Relaxed surfaces of AsNi3 (Cmcm)

Miller indices refer to the conventional cell with roughly a = 3.5 Å, b = 15.0 Å, c = 3.5 Å. A slab's termination, or an adsorbate's site, needn't be the most stable one. Unless it was free, the lattice is the bulk crystal's, which may come from another functional.

A (010) slab (4 As and 12 Ni atoms, net moment 1.6 μB), relaxed in r2SCAN with the first 8 atoms held:
16
Lattice="3.5418 0 0 0 3.5554 0 0 0 27.1839" pbc="T T F"
As 1.771 0.889 6.046
Ni 0 2.667 6.007
Ni 0 0.889 7.732
Ni 1.771 2.667 7.712
Ni 0 2.667 9.448
Ni 1.771 0.889 9.479
As 1.771 2.667 10.981
Ni 0 0.889 11.422
Ni 1.771 2.667 13.263
As 0 0.889 13.703
Ni 1.771 0.889 15.237
Ni 0 2.667 15.214
Ni 0 0.889 16.978
Ni 1.771 2.667 16.959
As 0 2.667 18.644
Ni 1.771 0.889 18.687

A (010) slab with F added as an adsorbate (16 As, 1 F and 48 Ni atoms, net moment 5.3 μB), relaxed in r2SCAN with the first 32 atoms held:
65
Lattice="0 7.1107 0 -7.0835 -3.5554 0 0 0 27.1839" pbc="T T F"
As -5.313 -2.667 6.046
Ni -3.542 -0.889 6.007
As -5.313 0.889 6.046
As -1.771 0.889 6.046
Ni -3.542 2.667 6.007
Ni 0 2.667 6.007
As -1.771 4.444 6.046
Ni 0 6.222 6.007
Ni -5.313 -0.889 7.712
Ni -1.771 -0.889 7.712
Ni -3.542 0.889 7.732
Ni 0 0.889 7.732
Ni -5.313 2.667 7.712
Ni -1.771 2.667 7.712
Ni -3.542 4.444 7.732
Ni 0 4.444 7.732
Ni -3.542 -0.889 9.448
Ni -3.542 2.667 9.448
Ni 0 2.667 9.448
Ni 0 6.222 9.448
Ni -5.313 -2.667 9.479
Ni -5.313 0.889 9.479
Ni -1.771 0.889 9.479
Ni -1.771 4.444 9.479
As -5.313 -0.889 10.981
As -1.771 -0.889 10.981
As -5.313 2.667 10.981
As -1.771 2.667 10.981
Ni -3.542 0.889 11.422
Ni 0 0.889 11.422
Ni -3.542 4.444 11.422
Ni 0 4.444 11.422
Ni -5.312 -0.455 13.231
Ni -1.771 -0.447 13.227
Ni -5.313 3.1 13.231
Ni -1.771 3.1 13.228
As -3.536 1.289 13.664
As -0.005 1.289 13.664
As -3.541 4.848 13.669
As 0 4.848 13.669
Ni -5.316 -2.254 15.196
Ni -3.534 -0.475 15.181
Ni -5.309 1.301 15.196
Ni -1.771 1.3 15.216
Ni -3.533 3.068 15.174
Ni -0.009 3.068 15.174
Ni -1.771 4.864 15.203
Ni -0.007 6.635 15.181
Ni -5.317 -0.478 16.902
Ni -7.081 1.295 16.92
Ni -5.309 3.078 16.902
Ni -1.771 3.076 16.933
Ni -3.545 4.85 16.92
Ni -1.771 -0.462 16.959
Ni -3.523 1.295 16.973
Ni -0.019 1.295 16.973
As -3.578 -0.524 18.579
As -7.062 -0.447 18.58
As -7.047 3.031 18.579
As -3.563 3.109 18.58
Ni -5.322 -2.254 18.652
Ni -5.303 1.301 18.652
Ni -1.771 4.871 18.655
Ni -1.771 1.369 18.848
F -1.771 1.134 20.626

A (010) slab (16 As and 48 Ni atoms, net moment 6.4 μB), relaxed in r2SCAN with the first 32 atoms held:
64
Lattice="0 7.1107 0 -7.0835 -3.5554 0 0 0 27.1839" pbc="T T F"
As -5.313 -2.667 6.046
Ni -3.542 -0.889 6.007
As -5.313 0.889 6.046
As -1.771 0.889 6.046
Ni -3.542 2.667 6.007
Ni 0 2.667 6.007
As -1.771 4.444 6.046
Ni 0 6.222 6.007
Ni -5.313 -0.889 7.712
Ni -1.771 -0.889 7.712
Ni -3.542 0.889 7.732
Ni 0 0.889 7.732
Ni -5.313 2.667 7.712
Ni -1.771 2.667 7.712
Ni -3.542 4.444 7.732
Ni 0 4.444 7.732
Ni -3.542 -0.889 9.448
Ni -3.542 2.667 9.448
Ni 0 2.667 9.448
Ni 0 6.222 9.448
Ni -5.313 -2.667 9.479
Ni -5.313 0.889 9.479
Ni -1.771 0.889 9.479
Ni -1.771 4.444 9.479
As -5.313 -0.889 10.981
As -1.771 -0.889 10.981
As -5.313 2.667 10.981
As -1.771 2.667 10.981
Ni -3.542 0.889 11.422
Ni 0 0.889 11.422
Ni -3.542 4.444 11.422
Ni 0 4.444 11.422
Ni -5.313 -0.471 13.232
Ni -1.771 -0.472 13.232
Ni -5.313 3.084 13.232
Ni -1.771 3.084 13.232
As -3.542 1.273 13.671
As 0 1.273 13.671
As -3.542 4.828 13.671
As 0 4.828 13.671
Ni -5.313 -2.271 15.207
Ni -3.542 -0.499 15.185
Ni -5.313 1.284 15.207
Ni -1.771 1.284 15.207
Ni -3.542 3.056 15.185
Ni 0 3.056 15.185
Ni -1.771 4.839 15.207
Ni 0 6.611 15.185
Ni -5.313 -0.494 16.929
Ni -1.771 -0.495 16.929
Ni -3.542 1.277 16.948
Ni 0 1.277 16.948
Ni -5.313 3.061 16.929
Ni -1.771 3.061 16.929
Ni -3.542 4.832 16.949
Ni 0 4.832 16.949
As -3.541 -0.497 18.614
As -3.542 3.059 18.614
As 0 3.059 18.614
As 0 6.614 18.614
Ni -5.314 -2.265 18.658
Ni -5.312 1.29 18.658
Ni -1.771 1.289 18.658
Ni -1.771 4.845 18.658
